Relaxed structures: Fm-3m MgO(100) on Fm-3m BaS(100)

9 cells of MgO(100) on 4 of BaS(100), with [01-1] along [011]; the film is strained by +1.8% and +1.8% in the plane and −0.7% along its normal. The learned potential PET-MAD placed the film on the substrate, for up to three pairs of terminations. DFT then relaxed up to 6 Å on each side of the interface, with the rest of the substrate held and the rest of the film rigid, and the same atoms of each slab alone.

The interface (24 Ba, 81 Mg, 81 O and 24 S atoms), relaxed in r2SCAN+rVV10:
210
Lattice="9.034 0 0 0 9.034 0 0 0 50.4" pbc="T T F"
Ba 2.262 2.259 7.444
Ba 6.779 2.259 7.444
Ba 2.262 6.776 7.444
Ba 6.779 6.776 7.444
S 0.002 0.002 7.451
S 4.519 0.002 7.451
S 0.002 4.519 7.451
S 4.519 4.519 7.451
Ba 0.004 0.004 10.585
Ba 4.521 0.004 10.585
S 2.26 2.264 10.576
S 6.777 2.264 10.576
Ba 0.004 4.521 10.585
Ba 4.521 4.521 10.585
S 2.26 6.781 10.576
S 6.777 6.781 10.576
S 0 0 13.793
S 4.517 0 13.793
Ba 2.259 2.259 13.793
Ba 6.775 2.259 13.793
S 0 4.517 13.793
S 4.517 4.517 13.793
Ba 2.259 6.775 13.793
Ba 6.775 6.775 13.793
Ba 0 0 16.987
Ba 4.517 0 16.987
S 2.259 2.259 16.987
S 6.775 2.259 16.987
Ba 0 4.517 16.987
Ba 4.517 4.517 16.987
S 2.259 6.775 16.987
S 6.775 6.775 16.987
S 4.52 4.518 20.119
S 0.003 0 20.236
S 4.52 0 20.198
Ba 2.267 2.265 20.184
Ba 6.772 2.265 20.184
S 0.003 4.518 20.198
Ba 2.267 6.77 20.184
Ba 6.772 6.77 20.184
Ba 0.005 0 23.344
S 2.294 2.291 23.341
S 6.749 2.291 23.342
Ba 4.522 4.518 23.272
S 2.294 6.746 23.342
S 6.749 6.746 23.343
Ba 4.522 0.001 23.374
Ba 0.004 4.518 23.374
O 4.531 4.531 26.081
Mg 2.96 2.96 26.18
Mg 6.102 2.96 26.176
O 7.602 4.531 26.248
Mg 2.959 6.103 26.174
Mg 6.103 6.103 26.17
O 4.531 7.603 26.247
O 4.531 1.463 26.252
O 1.462 4.531 26.251
Mg 2.975 0.016 26.435
Mg 6.087 0.016 26.433
O 1.474 1.475 26.416
O 7.59 1.475 26.414
Mg 0.015 2.976 26.436
Mg 0.015 6.088 26.432
O 1.474 7.591 26.412
O 7.59 7.591 26.41
Mg 0.015 0.016 26.573
Mg 4.532 4.533 28.299
O 6.026 0.015 28.45
Mg 4.532 1.543 28.386
O 3.035 3.035 28.36
O 6.029 3.035 28.359
Mg 1.543 4.532 28.386
Mg 7.52 4.533 28.384
O 0.014 6.027 28.45
O 3.035 6.03 28.358
O 6.029 6.03 28.357
Mg 4.532 7.521 28.384
O 0.014 0.015 28.532
O 3.037 0.015 28.451
Mg 1.534 1.535 28.468
Mg 7.529 1.535 28.467
O 0.014 3.038 28.452
Mg 1.534 7.529 28.466
Mg 7.529 7.529 28.465
Mg 0.014 0.015 30.531
Mg 3.039 0.015 30.507
Mg 6.024 0.015 30.507
O 1.532 1.532 30.515
O 4.532 1.533 30.492
O 7.531 1.532 30.515
Mg 0.015 3.04 30.507
Mg 3.039 3.039 30.49
Mg 6.025 3.039 30.49
O 1.532 4.533 30.492
O 4.532 4.532 30.476
O 7.531 4.533 30.492
Mg 0.014 6.025 30.507
Mg 3.039 6.026 30.49
Mg 6.025 6.026 30.489
O 1.532 7.532 30.515
O 4.532 7.532 30.492
O 7.531 7.532 30.515
O 0.015 0.015 32.582
O 3.026 0.015 32.582
O 6.037 0.015 32.582
Mg 1.52 1.521 32.582
Mg 4.532 1.521 32.582
Mg 7.543 1.521 32.582
O 0.015 3.027 32.582
O 3.026 3.027 32.582
O 6.037 3.027 32.582
Mg 1.52 4.532 32.582
Mg 4.532 4.532 32.582
Mg 7.543 4.532 32.582
O 0.015 6.038 32.582
O 3.026 6.038 32.582
O 6.037 6.038 32.582
Mg 1.52 7.544 32.582
Mg 4.532 7.544 32.582
Mg 7.543 7.544 32.582
Mg 0.015 0.015 34.659
Mg 3.026 0.015 34.659
Mg 6.037 0.015 34.659
O 1.52 1.521 34.659
O 4.532 1.521 34.659
O 7.543 1.521 34.659
Mg 0.015 3.027 34.659
Mg 3.026 3.027 34.659
Mg 6.037 3.027 34.659
O 1.52 4.532 34.659
O 4.532 4.532 34.659
O 7.543 4.532 34.659
Mg 0.015 6.038 34.659
Mg 3.026 6.038 34.659
Mg 6.037 6.038 34.659
O 1.52 7.544 34.659
O 4.532 7.544 34.659
O 7.543 7.544 34.659
O 0.015 0.015 36.737
O 3.026 0.015 36.737
O 6.037 0.015 36.737
Mg 1.52 1.521 36.737
Mg 4.532 1.521 36.737
Mg 7.543 1.521 36.737
O 0.015 3.027 36.737
O 3.026 3.027 36.737
O 6.037 3.027 36.737
Mg 1.52 4.532 36.737
Mg 4.532 4.532 36.737
Mg 7.543 4.532 36.737
O 0.015 6.038 36.737
O 3.026 6.038 36.737
O 6.037 6.038 36.737
Mg 1.52 7.544 36.737
Mg 4.532 7.544 36.737
Mg 7.543 7.544 36.737
Mg 0.012 0.015 38.816
Mg 3.023 0.015 38.816
Mg 6.035 0.015 38.816
O 1.519 1.52 38.801
O 4.53 1.52 38.801
O 7.541 1.52 38.801
Mg 0.012 3.026 38.816
Mg 3.023 3.026 38.816
Mg 6.035 3.026 38.816
O 1.519 4.532 38.801
O 4.53 4.532 38.801
O 7.541 4.532 38.801
Mg 0.012 6.038 38.816
Mg 3.023 6.038 38.816
Mg 6.035 6.038 38.816
O 1.519 7.543 38.801
O 4.53 7.543 38.801
O 7.541 7.543 38.801
O 0.012 0.015 40.876
O 3.023 0.015 40.876
O 6.035 0.015 40.876
Mg 1.519 1.521 40.894
Mg 4.53 1.521 40.894
Mg 7.541 1.521 40.894
O 0.012 3.026 40.876
O 3.023 3.026 40.876
O 6.035 3.026 40.876
Mg 1.519 4.533 40.894
Mg 4.53 4.533 40.894
Mg 7.541 4.533 40.894
O 0.012 6.037 40.876
O 3.023 6.037 40.876
O 6.035 6.037 40.876
Mg 1.519 7.544 40.894
Mg 4.53 7.544 40.894
Mg 7.541 7.544 40.894
Mg 0.013 0.015 42.962
Mg 3.024 0.015 42.962
Mg 6.035 0.015 42.962
O 1.519 1.521 42.983
O 4.53 1.521 42.983
O 7.541 1.521 42.983
Mg 0.013 3.026 42.962
Mg 3.024 3.026 42.962
Mg 6.035 3.026 42.962
O 1.519 4.532 42.983
O 4.53 4.532 42.983
O 7.541 4.532 42.983
Mg 0.013 6.038 42.962
Mg 3.024 6.038 42.962
Mg 6.035 6.038 42.962
O 1.519 7.543 42.983
O 4.53 7.543 42.983
O 7.541 7.543 42.983

The strained slab of Fm-3m MgO(100) alone (81 Mg and 81 O atoms), relaxed in r2SCAN+rVV10:
162
Lattice="9.034 0 0 0 9.034 0 0 0 30.24" pbc="T T F"
Mg 0.018 0.016 6.821
Mg 3.029 0.016 6.821
Mg 6.04 0.016 6.821
O 1.523 1.522 6.778
O 4.535 1.522 6.778
O 7.546 1.522 6.778
Mg 0.018 3.027 6.821
Mg 3.029 3.027 6.821
Mg 6.04 3.027 6.821
O 1.523 4.533 6.778
O 4.535 4.533 6.778
O 7.546 4.533 6.778
Mg 0.018 6.039 6.821
Mg 3.029 6.039 6.821
Mg 6.04 6.039 6.821
O 1.523 7.544 6.778
O 4.535 7.544 6.778
O 7.546 7.544 6.778
O 0.018 0.016 8.886
O 3.029 0.016 8.886
O 6.04 0.016 8.886
Mg 1.523 1.522 8.878
Mg 4.535 1.522 8.878
Mg 7.546 1.522 8.878
O 0.018 3.027 8.886
O 3.029 3.027 8.886
O 6.04 3.027 8.886
Mg 1.523 4.533 8.878
Mg 4.535 4.533 8.878
Mg 7.546 4.533 8.878
O 0.018 6.039 8.886
O 3.029 6.039 8.886
O 6.04 6.039 8.886
Mg 1.523 7.544 8.878
Mg 4.535 7.544 8.878
Mg 7.546 7.544 8.878
Mg 0.018 0.016 10.963
Mg 3.029 0.016 10.963
Mg 6.04 0.016 10.963
O 1.524 1.522 10.962
O 4.535 1.522 10.962
O 7.546 1.522 10.962
Mg 0.018 3.027 10.963
Mg 3.029 3.027 10.963
Mg 6.04 3.027 10.963
O 1.524 4.533 10.962
O 4.535 4.533 10.962
O 7.546 4.533 10.962
Mg 0.018 6.039 10.963
Mg 3.029 6.039 10.963
Mg 6.04 6.039 10.963
O 1.524 7.544 10.962
O 4.535 7.544 10.962
O 7.546 7.544 10.962
O 0.018 0.016 13.043
O 3.029 0.016 13.043
O 6.041 0.016 13.043
Mg 1.524 1.522 13.043
Mg 4.535 1.522 13.043
Mg 7.546 1.522 13.043
O 0.018 3.027 13.043
O 3.029 3.027 13.043
O 6.041 3.027 13.043
Mg 1.524 4.533 13.043
Mg 4.535 4.533 13.043
Mg 7.546 4.533 13.043
O 0.018 6.039 13.043
O 3.029 6.039 13.043
O 6.041 6.039 13.043
Mg 1.524 7.544 13.043
Mg 4.535 7.544 13.043
Mg 7.546 7.544 13.043
Mg 0.018 0.016 15.12
Mg 3.029 0.016 15.12
Mg 6.041 0.016 15.12
O 1.524 1.522 15.12
O 4.535 1.522 15.12
O 7.546 1.522 15.12
Mg 0.018 3.027 15.12
Mg 3.029 3.027 15.12
Mg 6.041 3.027 15.12
O 1.524 4.533 15.12
O 4.535 4.533 15.12
O 7.546 4.533 15.12
Mg 0.018 6.039 15.12
Mg 3.029 6.039 15.12
Mg 6.041 6.039 15.12
O 1.524 7.544 15.12
O 4.535 7.544 15.12
O 7.546 7.544 15.12
O 0.018 0.016 17.197
O 3.029 0.016 17.197
O 6.041 0.016 17.197
Mg 1.524 1.522 17.197
Mg 4.535 1.522 17.197
Mg 7.546 1.522 17.197
O 0.018 3.027 17.197
O 3.029 3.027 17.197
O 6.041 3.027 17.197
Mg 1.524 4.533 17.197
Mg 4.535 4.533 17.197
Mg 7.546 4.533 17.197
O 0.018 6.039 17.197
O 3.029 6.039 17.197
O 6.041 6.039 17.197
Mg 1.524 7.544 17.197
Mg 4.535 7.544 17.197
Mg 7.546 7.544 17.197
Mg 0.015 0.015 19.277
Mg 3.026 0.015 19.277
Mg 6.038 0.015 19.277
O 1.522 1.521 19.261
O 4.533 1.521 19.261
O 7.544 1.521 19.261
Mg 0.015 3.027 19.277
Mg 3.026 3.027 19.277
Mg 6.038 3.027 19.277
O 1.522 4.532 19.261
O 4.533 4.532 19.261
O 7.544 4.532 19.261
Mg 0.015 6.038 19.277
Mg 3.026 6.038 19.277
Mg 6.038 6.038 19.277
O 1.522 7.544 19.261
O 4.533 7.544 19.261
O 7.544 7.544 19.261
O 0.015 0.015 21.336
O 3.027 0.015 21.336
O 6.038 0.015 21.336
O 0.015 3.027 21.336
O 3.027 3.027 21.336
O 6.038 3.027 21.336
O 0.015 6.038 21.336
O 3.027 6.038 21.336
O 6.038 6.038 21.336
Mg 1.522 1.522 21.355
Mg 4.533 1.522 21.355
Mg 7.544 1.522 21.355
Mg 1.522 4.533 21.355
Mg 4.533 4.533 21.355
Mg 7.544 4.533 21.355
Mg 1.522 7.545 21.355
Mg 4.533 7.545 21.355
Mg 7.544 7.545 21.355
Mg 0.016 0.016 23.423
Mg 3.027 0.016 23.423
Mg 6.038 0.016 23.423
O 1.522 1.521 23.444
O 4.533 1.521 23.444
O 7.545 1.521 23.444
Mg 0.016 3.027 23.423
Mg 3.027 3.027 23.423
Mg 6.038 3.027 23.423
O 1.522 4.533 23.444
O 4.533 4.533 23.444
O 7.545 4.533 23.444
Mg 0.016 6.038 23.423
Mg 3.027 6.038 23.423
Mg 6.038 6.038 23.423
O 1.522 7.544 23.444
O 4.533 7.544 23.444
O 7.545 7.544 23.444
